Relaxed structures from a DFT study of these cases:
- the reaction N-H* + Ru(EtCp)2 → N-Ru(EtCp)* + EtCpH (Ru(EtCp)2 = bis(ethylcyclopentadienyl)ruthenium) at a full inhibitor layer of methanesulfonic acid (bound by MeSO3H + NH2* → CH3SO3* + NH3; 3.4 per nm²), less one molecule per cell, on amorphous Si3N4 with 4.3 NH2 and 4.3 NH per nm²
- bis(ethylcyclopentadienyl)ruthenium adsorbed on a full inhibitor layer of methanesulfonic acid (bound by MeSO3H + NH2* → CH3SO3* + NH3; 3.4 per nm²), less one molecule per cell, on amorphous Si3N4 with 4.3 NH2 and 4.3 NH per nm²
- the reaction [CH3O3S]* + Ru(EtCp)2 → EtCp* + [CH3O3S]Ru(EtCp) (Ru(EtCp)2 = bis(ethylcyclopentadienyl)ruthenium) at a full inhibitor layer of methanesulfonic acid (bound by MeSO3H + NH2* → CH3SO3* + NH3; 3.4 per nm²), less one molecule per cell, on amorphous Si3N4 with 4.3 NH2 and 4.3 NH per nm²
- the reaction N-H* + Ru(EtCp)2 → N-Ru(EtCp)* + EtCpH (Ru(EtCp)2 = bis(ethylcyclopentadienyl)ruthenium) at a full inhibitor layer of methanesulfonic acid (bound by MeSO3H + NH2* → CH3SO3* + NH3; 3.4 per nm²) on amorphous Si3N4 with 4.3 NH2 and 4.3 NH per nm²
- bis(ethylcyclopentadienyl)ruthenium adsorbed on a full inhibitor layer of methanesulfonic acid (bound by MeSO3H + NH2* → CH3SO3* + NH3; 3.4 per nm²) on amorphous Si3N4 with 4.3 NH2 and 4.3 NH per nm²
- the reaction [CH3O3S]* + Ru(EtCp)2 → EtCp* + [CH3O3S]Ru(EtCp) (Ru(EtCp)2 = bis(ethylcyclopentadienyl)ruthenium) at a full inhibitor layer of methanesulfonic acid (bound by MeSO3H + NH2* → CH3SO3* + NH3; 3.4 per nm²) on amorphous Si3N4 with 4.3 NH2 and 4.3 NH per nm²

They can include metastable forms and reference structures, such as a clean host or a free molecule. Learned potentials proposed many of the starting structures, and made any amorphous part.

A slab (C18H50N42O12RuS4Si31), relaxed in r2SCAN+rVV10 with the first 39 atoms held:
158
Lattice="10.7284 0 0 0.5929 10.8538 0 0 0 30" pbc="T T F"
H 2.188 4.547 6
H 5.754 2.33 6.18
H 10.494 4.261 6.169
H 3.997 7.335 6.398
H 6.981 8.052 6.418
H 3.483 2.948 6.589
H 6.258 10.457 6.727
H 5.228 4.859 6.786
Si 1.007 4.577 6.898
H 1.956 8.568 7.009
H 10.335 1.802 7.178
N 3.734 6.919 7.282
Si 5.192 1.868 7.478
N 3.711 2.662 7.536
N 8.811 6.255 7.483
H 2.967 10.382 7.474
N 5.474 0.144 7.553
H 8.732 0.884 7.606
H 11.187 8.916 7.608
N 0.959 6.191 7.706
Si 7.428 7.49 7.714
N 8.138 0.096 7.828
Si 4.791 5.75 7.882
Si 2.231 7.385 7.867
N 10.335 8.554 8.019
N 1.193 3.546 8.275
Si 10.277 6.88 8.401
N 3.258 10.443 8.433
Si 10.619 2.415 8.501
N 6.178 6.616 8.522
Si 6.697 0.455 8.707
N 6.376 2.136 8.839
Si 2.889 3.427 8.774
Si 9.291 9.658 8.783
Si 8.696 4.95 8.914
N 7.897 8.588 8.904
N 9.094 3.269 8.985
N 3.942 4.813 9.137
N 2.371 7.853 9.543
Si 2.26 0.797 9.615
N 0.539 1.139 9.559
Si 3.48 9.261 9.638
Si 7.494 3.036 9.832
N 9.803 5.955 9.782
N 7.269 4.743 9.879
N 3.076 2.269 10.002
N 4.978 8.641 10.032
Si 6.635 8.921 10.037
Si 6.422 6.2 10.212
N 9.64 10.511 10.312
N 7.106 10.533 10.353
Si 3.94 5.083 10.831
N 3.417 10.563 10.808
Si 10.517 0.263 10.89
Si 1.969 7.065 11.102
N 7.043 7.589 11.082
N 5.013 6.286 11.233
N 2.315 5.334 11.294
Si 10.037 5.749 11.445
N 7.76 2.48 11.457
Si 8.429 10.302 11.52
Si 3.661 2.449 11.623
N 4.658 3.788 11.647
Si 4.695 7.934 11.641
N 0.962 9.686 11.609
N 0.384 7.051 11.731
N 10.532 4.116 11.819
N 3.03 7.99 12.137
N 4.745 1.248 12.18
N 10.471 1.365 12.256
Si 9.419 2.788 12.303
Si 1.446 4.232 12.329
Si 4.368 10.696 12.261
Si 10.654 8.561 12.426
N 8.975 8.838 12.363
Si 6.446 1.713 12.461
N 8.716 6.001 12.489
Si 7.947 7.487 12.49
N 2.213 2.697 12.578
H 4.897 4.105 12.584
N 5.259 9.268 12.62
Si 2.13 9.349 12.846
N 7.326 0.328 12.878
Si 1.266 1.378 13.184
H 8.591 5.331 13.246
N 2.922 10.83 13.311
H 5.518 9.129 13.588
H 7.707 0.15 13.798
O 6.275 2.715 13.811
N 9.012 3.296 13.882
O 1.327 4.931 13.884
O 7.014 7.534 13.889
N 0.865 8.77 13.87
O 3.751 5.156 14.234
H 9.769 3.72 14.405
H 8.505 2.673 14.494
H 1.03 8.018 14.53
O 0.841 1.814 14.741
S 2.477 5.36 14.873
O 9.517 0.513 15.209
O 4.339 2.075 15.203
S 5.755 2.297 15.246
H 9.049 9.037 15.198
O 2.168 6.672 15.364
S 7.453 7.313 15.399
O 8.478 6.308 15.454
H 7.426 9.663 15.64
O 6.586 1.227 15.732
H 5.54 4.59 15.683
S 10.601 1.209 15.84
C 8.158 8.874 15.804
H 2.538 3.238 15.857
H 1.748 10.116 15.925
H 7.187 3.982 16.044
C 6.12 3.777 16.117
O 6.237 7.111 16.122
C 2.272 4.233 16.2
H 1.239 4.278 16.542
C 0.92 0.051 16.637
O 10.305 2.299 16.722
H 3.916 8.049 16.67
H 8.424 8.837 16.859
H 1.821 0.554 16.982
H 2.953 4.57 16.982
H 5.543 10.187 17.023
H 5.832 3.596 17.152
C 3.882 8.75 17.489
H 0.953 10.505 17.481
H 3.787 2.17 17.734
C 4.748 9.868 17.683
H 7.646 7.545 18.573
C 2.965 8.713 18.585
H 2.182 7.983 18.728
C 3.679 2.177 18.821
H 5.713 5.718 18.826
H 7.824 10.335 18.757
C 4.378 10.531 18.9
H 2.61 2.185 19.05
H 5.435 0.983 19.204
H 4.112 3.104 19.208
H 9.213 9.323 19.175
C 4.364 0.95 19.428
C 6.933 7.504 19.38
Ru 4.989 8.488 19.353
C 5.909 6.521 19.519
C 3.268 9.81 19.452
C 8.52 10.077 19.558
H 8.51 0.112 19.802
H 2.755 10.058 20.371
H 4.268 0.968 20.517
C 6.857 8.409 20.489
C 5.188 6.805 20.719
C 7.772 9.557 20.781
H 4.35 6.246 21.107
H 7.187 10.366 21.23
C 5.771 7.967 21.314
H 8.498 9.249 21.543
H 5.451 8.437 22.233

A slab (C18H50N42O12RuS4Si31), relaxed in r2SCAN+rVV10 with the first 39 atoms held:
158
Lattice="10.7284 0 0 0.5929 10.8538 0 0 0 30" pbc="T T F"
H 2.188 4.547 6
H 5.754 2.33 6.18
H 10.494 4.261 6.169
H 3.997 7.335 6.398
H 6.981 8.052 6.418
H 3.483 2.948 6.589
H 6.258 10.457 6.727
H 5.228 4.859 6.786
Si 1.007 4.577 6.898
H 1.956 8.568 7.009
H 10.335 1.802 7.178
N 3.734 6.919 7.282
Si 5.192 1.868 7.478
N 3.711 2.662 7.536
N 8.811 6.255 7.483
H 2.967 10.382 7.474
N 5.474 0.144 7.553
H 8.732 0.884 7.606
H 11.187 8.916 7.608
N 0.959 6.191 7.706
Si 7.428 7.49 7.714
N 8.138 0.096 7.828
Si 4.791 5.75 7.882
Si 2.231 7.385 7.867
N 10.335 8.554 8.019
N 1.193 3.546 8.275
Si 10.277 6.88 8.401
N 3.258 10.443 8.433
Si 10.619 2.415 8.501
N 6.178 6.616 8.522
Si 6.697 0.455 8.707
N 6.376 2.136 8.839
Si 2.889 3.427 8.774
Si 9.291 9.658 8.783
Si 8.696 4.95 8.914
N 7.897 8.588 8.904
N 9.094 3.269 8.985
N 3.942 4.813 9.137
N 2.371 7.853 9.543
Si 2.259 0.797 9.612
N 0.538 1.141 9.561
Si 3.48 9.261 9.638
Si 7.495 3.036 9.834
N 9.801 5.952 9.789
N 7.271 4.743 9.882
N 3.082 2.264 9.993
N 4.979 8.646 10.033
Si 6.638 8.92 10.038
Si 6.422 6.2 10.212
N 9.64 10.514 10.316
N 7.107 10.532 10.352
Si 3.939 5.087 10.829
N 3.411 10.564 10.807
Si 10.519 0.263 10.895
Si 1.961 7.067 11.101
N 7.051 7.586 11.078
N 5.012 6.291 11.231
N 2.311 5.337 11.289
N 7.764 2.479 11.46
Si 10.027 5.752 11.458
Si 8.428 10.311 11.523
Si 3.669 2.452 11.609
N 4.669 3.789 11.628
Si 4.69 7.937 11.639
N 0.956 9.684 11.61
N 11.105 7.054 11.733
N 10.522 4.122 11.855
N 3.026 7.991 12.134
N 4.746 1.25 12.178
N 10.485 1.361 12.266
Si 9.42 2.774 12.327
Si 1.45 4.237 12.333
Si 4.367 10.7 12.255
Si 10.644 8.563 12.434
N 8.961 8.847 12.382
Si 6.446 1.727 12.467
N 8.715 6.015 12.522
Si 7.929 7.495 12.504
N 2.223 2.704 12.557
H 4.904 4.101 12.569
N 5.257 9.273 12.617
Si 2.126 9.348 12.842
N 7.359 0.363 12.882
Si 1.285 1.389 13.181
H 8.584 5.35 13.28
N 2.923 10.83 13.309
H 5.455 9.118 13.597
H 7.544 0.034 13.818
O 6.245 2.744 13.801
N 9.018 3.214 13.931
O 1.376 4.935 13.893
O 6.942 7.545 13.863
N 0.87 8.759 13.867
O 3.816 5.128 14.152
H 9.784 3.635 14.443
H 8.575 2.526 14.528
H 1.049 7.994 14.506
O 0.926 1.893 14.734
S 2.568 5.379 14.827
O 4.468 1.95 15.322
S 5.862 2.296 15.268
O 2.297 6.71 15.281
S 7.231 7.301 15.405
H 8.833 9.037 15.359
O 9.899 0.369 15.54
O 8.216 6.263 15.518
O 6.815 1.302 15.689
H 5.501 4.567 15.699
H 7.169 9.629 15.719
H 2.671 3.289 15.868
C 7.906 8.847 15.9
H 2.426 10.322 15.863
S 0.249 1.197 15.986
H 7.198 4.082 15.977
O 5.95 7.124 16.019
C 6.155 3.801 16.112
C 2.408 4.292 16.193
H 0.603 8.901 16.425
C 1.588 0.229 16.601
H 1.39 4.34 16.575
H 2.437 0.893 16.757
H 10.561 6.361 16.77
O 10.707 2.261 16.908
H 3.112 4.658 16.941
H 8.12 8.77 16.966
H 5.937 3.616 17.163
C 10.828 8.512 17.293
C 10.406 7.163 17.474
H 1.858 10.623 17.535
H 9.369 4.511 17.603
H 3.563 6.915 17.761
C 10.405 9.261 18.434
H 10.534 10.323 18.587
C 9.497 4.544 18.686
C 3.138 7.083 18.74
C 9.718 7.061 18.725
H 10.558 4.399 18.898
H 7.933 5.977 19.026
H 8.952 3.696 19.103
Ru 1.07 7.698 19.053
H 3.555 9.253 19.058
H 2.324 5.08 19.345
C 9 5.862 19.259
C 9.733 8.365 19.319
C 3.123 8.334 19.427
C 2.482 6.123 19.572
H 9.289 8.623 20.27
H 9.072 5.858 20.351
H 1.26 10.681 20.571
H 2.411 0.079 20.681
C 2.457 8.163 20.684
C 2.065 6.788 20.766
C 2.121 10.613 21.238
H 1.544 6.336 21.596
C 2.28 9.19 21.758
H 1.387 0.463 22.06
H 1.409 8.917 22.361
H 3.145 9.145 22.432

A slab (C18H50N42O12RuS4Si31), relaxed in r2SCAN+rVV10 with the first 39 atoms held:
158
Lattice="10.7284 0 0 0.5929 10.8538 0 0 0 30" pbc="T T F"
H 2.188 4.547 6
H 5.754 2.33 6.18
H 10.494 4.261 6.169
H 3.997 7.335 6.398
H 6.981 8.052 6.417
H 3.483 2.948 6.589
H 6.258 10.457 6.727
H 5.228 4.859 6.786
Si 1.007 4.577 6.898
H 1.956 8.568 7.009
H 10.335 1.802 7.178
N 3.734 6.919 7.282
Si 5.192 1.868 7.478
N 3.711 2.662 7.536
N 8.811 6.255 7.483
H 2.967 10.382 7.474
N 5.474 0.144 7.553
H 8.732 0.884 7.606
H 11.187 8.916 7.608
N 0.959 6.191 7.706
Si 7.428 7.49 7.714
N 8.138 0.096 7.828
Si 4.791 5.75 7.882
Si 2.231 7.385 7.867
N 10.335 8.554 8.019
N 1.193 3.546 8.275
Si 10.277 6.88 8.401
N 3.258 10.443 8.433
Si 10.619 2.415 8.501
N 6.178 6.616 8.522
Si 6.697 0.455 8.707
N 6.376 2.136 8.839
Si 2.889 3.427 8.774
Si 9.291 9.658 8.783
Si 8.696 4.95 8.914
N 7.897 8.588 8.904
N 9.094 3.269 8.985
N 3.942 4.813 9.137
N 2.371 7.853 9.543
Si 2.26 0.796 9.615
N 0.538 1.138 9.559
Si 3.482 9.261 9.637
Si 7.497 3.035 9.826
N 9.801 5.956 9.784
N 7.27 4.742 9.879
N 3.072 2.269 10.003
N 4.98 8.641 10.032
Si 6.637 8.921 10.04
Si 6.423 6.199 10.213
N 9.641 10.509 10.313
N 7.107 10.533 10.355
Si 3.937 5.084 10.83
N 3.417 10.563 10.807
Si 10.519 0.26 10.891
Si 1.966 7.064 11.101
N 7.046 7.588 11.086
N 5.013 6.285 11.233
N 2.31 5.332 11.294
N 7.772 2.473 11.443
Si 10.032 5.75 11.448
Si 8.43 10.306 11.523
Si 3.657 2.448 11.625
N 4.653 3.788 11.64
Si 4.694 7.933 11.64
N 0.964 9.684 11.609
N 11.11 7.051 11.731
N 10.527 4.114 11.818
N 3.03 7.987 12.136
N 4.746 1.249 12.176
N 10.475 1.359 12.26
Si 9.421 2.781 12.304
Si 1.441 4.229 12.33
Si 4.372 10.695 12.258
Si 6.449 1.722 12.442
Si 10.654 8.561 12.426
N 8.976 8.842 12.369
N 8.717 6.007 12.503
Si 7.945 7.493 12.499
N 2.212 2.695 12.585
H 4.909 4.101 12.573
N 5.261 9.266 12.618
Si 2.133 9.346 12.844
N 7.324 0.338 12.88
Si 1.269 1.369 13.191
H 8.594 5.338 13.26
N 2.928 10.825 13.311
H 5.513 9.124 13.587
O 6.286 2.784 13.741
H 7.702 0.163 13.802
N 9.024 3.271 13.892
O 1.308 4.921 13.887
O 7.013 7.556 13.903
N 0.869 8.766 13.869
O 3.725 5.2 14.21
H 9.783 3.703 14.405
H 8.538 2.634 14.51
H 1.035 8.011 14.527
O 0.855 1.776 14.76
S 2.457 5.358 14.874
O 9.541 0.471 15.245
O 4.432 2.082 15.196
S 5.831 2.4 15.205
H 9.099 8.998 15.161
O 2.117 6.648 15.398
S 7.443 7.336 15.416
H 5.488 4.69 15.528
O 8.407 6.273 15.475
O 6.749 1.411 15.702
H 7.535 9.675 15.748
H 2.601 3.214 15.811
C 8.242 8.849 15.817
S 10.636 1.156 15.869
H 7.165 4.19 15.92
H 1.772 10.05 15.932
C 6.109 3.933 16.003
O 6.22 7.217 16.147
C 2.301 4.192 16.176
H 5.373 10.544 16.383
H 1.27 4.193 16.525
C 1.548 10.837 16.649
O 10.355 2.236 16.768
H 8.574 8.742 16.848
H 1.861 0.48 16.994
H 5.829 3.795 17.046
H 2.973 4.537 16.963
C 5.001 10.558 17.395
H 0.984 10.442 17.494
H 8.166 0.055 17.702
H 4.092 1.892 17.76
H 7.679 2.587 18.017
H 4.922 8.397 17.95
C 4.049 0.878 18.131
C 4.748 9.425 18.226
C 8.376 10.839 18.711
C 7.627 2.544 19.108
H 1.322 2.08 19.222
H 8.305 8.634 19.155
Ru 6.247 10.703 19.175
H 5.575 3.194 19.312
H 6.755 4.523 19.296
C 3.577 0.48 19.423
C 7.42 1.118 19.506
H 8.617 2.862 19.459
C 8.13 9.652 19.469
C 4.238 9.904 19.472
C 6.57 3.504 19.64
H 0.932 0.669 20.204
C 1.483 1.612 20.196
H 3.949 9.295 20.316
C 2.974 1.376 20.456
H 3.504 2.333 20.463
H 6.56 3.523 20.731
C 7.606 10.047 20.739
C 6.94 0.62 20.76
H 1.047 2.261 20.958
H 3.114 0.934 21.446
H 7.322 9.383 21.541
H 6.587 1.218 21.586

A slab (C4H32N42O12S4Si31), relaxed in r2SCAN+rVV10 with the first 39 atoms held:
125
Lattice="10.7284 0 0 0.5929 10.8538 0 0 0 25" pbc="T T F"
H 2.188 4.547 6
H 5.754 2.33 6.18
H 10.494 4.261 6.169
H 3.997 7.335 6.398
H 6.981 8.052 6.418
H 3.483 2.948 6.589
H 6.258 10.457 6.727
H 5.228 4.859 6.786
Si 1.007 4.577 6.898
H 1.956 8.568 7.009
H 10.335 1.802 7.179
N 3.734 6.919 7.282
Si 5.192 1.868 7.478
N 3.711 2.662 7.536
N 8.811 6.255 7.483
H 2.967 10.382 7.474
N 5.474 0.144 7.553
H 8.732 0.884 7.606
H 11.187 8.916 7.608
N 0.959 6.191 7.706
Si 7.428 7.49 7.714
N 8.138 0.096 7.828
Si 4.791 5.75 7.882
Si 2.231 7.385 7.867
N 10.335 8.554 8.019
N 1.193 3.546 8.275
Si 10.277 6.88 8.401
N 3.258 10.443 8.433
Si 10.619 2.415 8.501
N 6.178 6.616 8.522
Si 6.697 0.455 8.707
N 6.376 2.136 8.839
Si 2.889 3.427 8.774
Si 9.291 9.658 8.783
Si 8.696 4.95 8.914
N 7.897 8.588 8.904
N 9.094 3.269 8.985
N 3.942 4.813 9.137
N 2.371 7.853 9.543
Si 2.261 0.796 9.614
N 0.539 1.14 9.558
Si 3.482 9.261 9.637
Si 7.494 3.036 9.832
N 9.801 5.956 9.785
N 7.27 4.743 9.88
N 3.077 2.268 10
N 4.98 8.641 10.03
Si 6.637 8.921 10.04
Si 6.423 6.201 10.213
N 9.64 10.513 10.311
N 7.107 10.533 10.354
Si 3.939 5.085 10.83
N 3.417 10.563 10.807
Si 10.518 0.263 10.889
Si 1.967 7.065 11.1
N 7.044 7.59 11.087
N 5.013 6.287 11.232
N 2.312 5.334 11.291
Si 10.031 5.752 11.449
N 7.763 2.48 11.456
Si 8.43 10.307 11.521
Si 3.662 2.45 11.62
N 4.658 3.79 11.642
Si 4.695 7.935 11.64
N 0.962 9.686 11.607
N 11.111 7.051 11.73
N 10.526 4.118 11.827
N 3.03 7.99 12.133
N 4.745 1.25 12.178
N 10.475 1.363 12.256
Si 9.418 2.784 12.309
Si 1.444 4.234 12.328
Si 4.37 10.697 12.259
Si 10.654 8.562 12.425
N 8.976 8.843 12.365
Si 6.445 1.718 12.461
N 8.716 6.011 12.505
Si 7.944 7.496 12.502
N 2.215 2.7 12.574
H 4.901 4.105 12.579
N 5.258 9.269 12.618
Si 2.131 9.348 12.84
N 7.329 0.335 12.88
Si 1.271 1.378 13.177
H 8.591 5.343 13.263
N 2.922 10.83 13.309
H 5.524 9.128 13.583
H 7.689 0.139 13.804
O 6.263 2.738 13.793
N 9.016 3.265 13.898
O 1.329 4.928 13.885
O 7.013 7.566 13.902
N 0.87 8.765 13.867
O 3.752 5.19 14.205
H 9.769 3.704 14.414
H 8.534 2.622 14.511
H 1.04 8.008 14.521
O 0.864 1.823 14.738
S 2.484 5.365 14.865
H 9.087 9.008 15.201
O 9.613 0.444 15.26
O 4.431 1.996 15.275
S 5.83 2.315 15.257
O 2.153 6.661 15.378
S 7.428 7.34 15.421
O 8.397 6.281 15.481
H 5.496 4.603 15.638
O 6.756 1.317 15.72
H 7.505 9.683 15.722
H 2.632 3.232 15.817
C 8.211 8.862 15.832
S 10.694 1.167 15.861
H 1.906 10.11 15.863
H 7.181 4.096 15.967
C 6.13 3.836 16.079
O 6.2 7.213 16.141
C 2.324 4.21 16.175
H 1.291 4.207 16.517
C 1.092 0.03 16.595
O 10.403 2.226 16.78
H 1.992 0.568 16.888
H 8.516 8.774 16.875
H 2.989 4.563 16.962
H 5.885 3.675 17.128
H 1.181 10.462 17.463

A slab (C4H32N42O12S4Si31), relaxed in r2SCAN+rVV10 with the first 39 atoms held:
125
Lattice="10.7284 0 0 0.5929 10.8538 0 0 0 25" pbc="T T F"
H 2.188 4.547 6
H 5.754 2.33 6.18
H 10.494 4.261 6.169
H 3.997 7.335 6.398
H 6.981 8.052 6.418
H 3.483 2.948 6.589
H 6.258 10.457 6.727
H 5.228 4.859 6.786
Si 1.007 4.577 6.898
H 1.956 8.568 7.009
H 10.335 1.802 7.179
N 3.734 6.919 7.282
Si 5.192 1.868 7.478
N 3.711 2.662 7.536
N 8.811 6.255 7.483
H 2.967 10.382 7.474
N 5.474 0.144 7.553
H 8.732 0.884 7.606
H 11.187 8.916 7.608
N 0.959 6.191 7.706
Si 7.428 7.49 7.714
N 8.138 0.096 7.828
Si 4.791 5.75 7.882
Si 2.231 7.385 7.867
N 10.335 8.554 8.019
N 1.193 3.546 8.275
Si 10.277 6.88 8.401
N 3.258 10.443 8.433
Si 10.619 2.415 8.501
N 6.178 6.616 8.522
Si 6.697 0.455 8.707
N 6.376 2.136 8.839
Si 2.889 3.427 8.774
Si 9.291 9.658 8.783
Si 8.696 4.95 8.914
N 7.897 8.588 8.904
N 9.094 3.269 8.985
N 3.942 4.813 9.137
N 2.371 7.853 9.543
Si 2.261 0.796 9.614
N 0.54 1.14 9.558
Si 3.482 9.261 9.638
Si 7.494 3.036 9.831
N 9.801 5.955 9.785
N 7.27 4.743 9.88
N 3.078 2.267 9.999
N 4.98 8.643 10.033
Si 6.638 8.921 10.04
Si 6.423 6.2 10.213
N 9.641 10.513 10.312
N 7.108 10.534 10.353
Si 3.938 5.085 10.83
N 3.416 10.563 10.807
Si 10.52 0.262 10.89
Si 1.965 7.065 11.101
N 7.046 7.589 11.086
N 5.012 6.288 11.232
N 2.311 5.335 11.291
N 7.763 2.477 11.454
Si 10.03 5.751 11.451
Si 8.431 10.311 11.521
Si 3.663 2.45 11.619
N 4.66 3.79 11.64
Si 4.693 7.935 11.64
N 0.962 9.684 11.606
N 11.109 7.052 11.732
N 10.525 4.118 11.832
N 3.029 7.99 12.135
N 4.745 1.249 12.179
N 10.478 1.362 12.257
Si 9.418 2.78 12.312
Si 1.444 4.234 12.33
Si 4.371 10.697 12.258
Si 10.651 8.564 12.427
N 8.972 8.846 12.37
Si 6.446 1.723 12.461
N 8.713 6.01 12.505
Si 7.942 7.496 12.502
N 2.216 2.7 12.573
H 4.902 4.104 12.577
N 5.26 9.268 12.62
Si 2.13 9.348 12.841
N 7.343 0.35 12.88
Si 1.273 1.379 13.179
H 8.595 5.348 13.269
N 2.924 10.829 13.308
H 5.496 9.122 13.593
H 7.632 0.098 13.814
O 6.258 2.748 13.789
N 9.016 3.252 13.904
O 1.335 4.932 13.885
O 7.012 7.563 13.905
N 0.868 8.769 13.868
O 3.76 5.179 14.199
H 9.77 3.688 14.419
H 8.545 2.595 14.513
H 1.034 8.016 14.527
O 0.875 1.828 14.74
S 2.495 5.368 14.861
H 9.07 9.028 15.22
O 9.642 0.444 15.316
O 4.431 2.012 15.279
S 5.831 2.326 15.253
O 2.175 6.672 15.364
S 7.431 7.336 15.421
O 8.417 6.294 15.477
H 5.505 4.611 15.642
O 6.754 1.32 15.708
H 7.469 9.679 15.723
H 2.629 3.242 15.827
C 8.188 8.869 15.841
S 10.732 1.175 15.888
H 1.964 10.129 15.879
H 7.192 4.099 15.961
C 6.141 3.842 16.078
O 6.205 7.188 16.142
C 2.328 4.224 16.179
H 1.295 4.23 16.521
C 1.155 0.053 16.607
O 10.459 2.24 16.805
H 2.054 0.604 16.876
H 8.481 8.787 16.887
H 2.996 4.578 16.964
H 5.899 3.678 17.127
H 1.267 10.489 17.489

A slab (C18H50N42O12RuS4Si31), relaxed in r2SCAN+rVV10 with the first 39 atoms held:
158
Lattice="10.7284 0 0 0.5929 10.8538 0 0 0 30" pbc="T T F"
H 2.188 4.547 6
H 5.754 2.33 6.18
H 10.494 4.261 6.169
H 3.997 7.335 6.398
H 6.981 8.052 6.417
H 3.483 2.948 6.589
H 6.258 10.457 6.727
H 5.228 4.859 6.786
Si 1.007 4.577 6.898
H 1.956 8.568 7.009
H 10.335 1.802 7.178
N 3.734 6.919 7.282
Si 5.192 1.868 7.478
N 3.711 2.662 7.536
N 8.811 6.255 7.483
H 2.967 10.382 7.474
N 5.474 0.144 7.553
H 8.732 0.884 7.606
H 11.187 8.916 7.608
N 0.959 6.191 7.706
Si 7.428 7.49 7.714
N 8.138 0.096 7.828
Si 4.791 5.75 7.882
Si 2.231 7.385 7.867
N 10.335 8.554 8.019
N 1.193 3.546 8.275
Si 10.277 6.88 8.401
N 3.258 10.443 8.433
Si 10.619 2.415 8.501
N 6.178 6.616 8.522
Si 6.697 0.455 8.707
N 6.376 2.136 8.839
Si 2.889 3.427 8.774
Si 9.291 9.658 8.783
Si 8.696 4.95 8.914
N 7.897 8.588 8.904
N 9.094 3.269 8.985
N 3.942 4.813 9.137
N 2.371 7.853 9.543
Si 2.247 0.797 9.61
N 0.525 1.127 9.568
Si 3.471 9.261 9.642
Si 7.485 3.039 9.818
N 9.803 5.983 9.775
N 7.271 4.749 9.882
N 3.059 2.278 10.011
N 4.978 8.641 9.99
Si 6.621 8.946 10.01
Si 6.425 6.214 10.219
N 9.67 10.445 10.313
N 7.127 10.537 10.35
Si 3.936 5.093 10.836
N 3.388 10.567 10.803
Si 10.533 0.207 10.913
Si 1.985 7.108 11.141
N 6.985 7.656 11.134
N 5.019 6.289 11.232
N 2.32 5.354 11.325
N 7.739 2.443 11.426
Si 10.053 5.772 11.425
Si 8.473 10.22 11.512
Si 3.634 2.452 11.636
Si 4.76 7.96 11.638
N 4.628 3.796 11.679
N 10.522 4.097 11.682
N 0.96 9.667 11.721
N 0.412 7.04 11.817
N 3.084 8.044 12.131
N 4.725 1.247 12.167
N 10.423 1.367 12.241
Si 9.396 2.809 12.21
Si 1.4 4.211 12.262
Si 4.324 10.709 12.256
Si 6.44 1.638 12.402
N 8.677 5.967 12.395
N 9.029 8.793 12.436
Si 7.971 7.469 12.5
N 2.171 2.693 12.587
H 4.891 4.107 12.611
Si 10.721 8.522 12.646
N 5.223 9.306 12.655
N 7.262 0.22 12.831
Si 2.154 9.352 12.957
H 6.15 9.53 12.994
H 8.529 5.222 13.08
Si 1.202 1.37 13.174
N 2.319 0.035 13.314
H 7.699 0.137 13.74
N 8.955 3.469 13.713
O 6.347 2.553 13.841
O 1.066 4.779 13.851
O 7.022 7.477 13.904
N 1.006 8.735 14.054
H 8.237 3.066 14.287
H 9.671 3.9 14.279
O 3.318 5.511 14.456
H 4.642 8.839 14.686
O 0.659 1.683 14.758
O 9.077 0.796 15.048
S 2.01 5.259 14.978
S 5.597 2.057 15.145
O 4.228 2.468 15.059
O 9.003 6.764 15.16
S 7.629 7.146 15.331
O 5.871 0.665 15.366
H 2.307 3.037 15.622
O 1.279 6.332 15.64
C 4.125 8.832 15.635
H 8.24 9.389 15.624
S 10.142 1.507 15.695
H 2.769 0.081 15.819
Ru 2.13 8.305 15.838
O 6.728 6.231 15.967
C 2.033 3.949 16.132
H 6.319 4.086 16.09
C 7.554 8.708 16.129
H 6.536 9.088 16.087
C 3.433 9.941 16.229
O 9.85 2.789 16.284
C 6.422 3.033 16.349
H 4.465 6.738 16.343
H 7.471 2.743 16.395
C 4.04 7.709 16.537
H 0.904 10.381 16.514
H 1.05 3.889 16.591
H 2.803 4.21 16.852
H 10.169 8.099 16.926
C 0.04 0.492 16.955
H 7.862 8.543 17.163
H 5.928 2.815 17.296
H 0.898 0.986 17.404
H 9.802 5.531 17.443
C 2.907 9.457 17.468
H 9.96 0.381 17.676
C 3.313 8.109 17.692
C 10.351 7.685 17.929
H 0.715 7.576 17.976
C 9.654 6.377 18.098
H 2.312 10.005 18.184
H 2.07 5.609 18.339
H 3.836 5.448 18.381
C 2.971 5.88 18.89
C 3.1 7.39 18.988
C 9.79 8.526 19.027
C 8.806 6.466 19.14
H 10.077 9.549 19.233
H 8.153 5.68 19.498
H 2.219 7.806 19.488
H 3.949 7.639 19.635
C 8.885 7.807 19.728
H 6.335 8.898 19.693
H 2.908 5.429 19.881
H 6.237 7.229 20.245
C 6.552 8.234 20.533
C 8.044 8.259 20.875
H 8.343 9.266 21.173
H 5.945 8.548 21.384
H 8.221 7.606 21.738
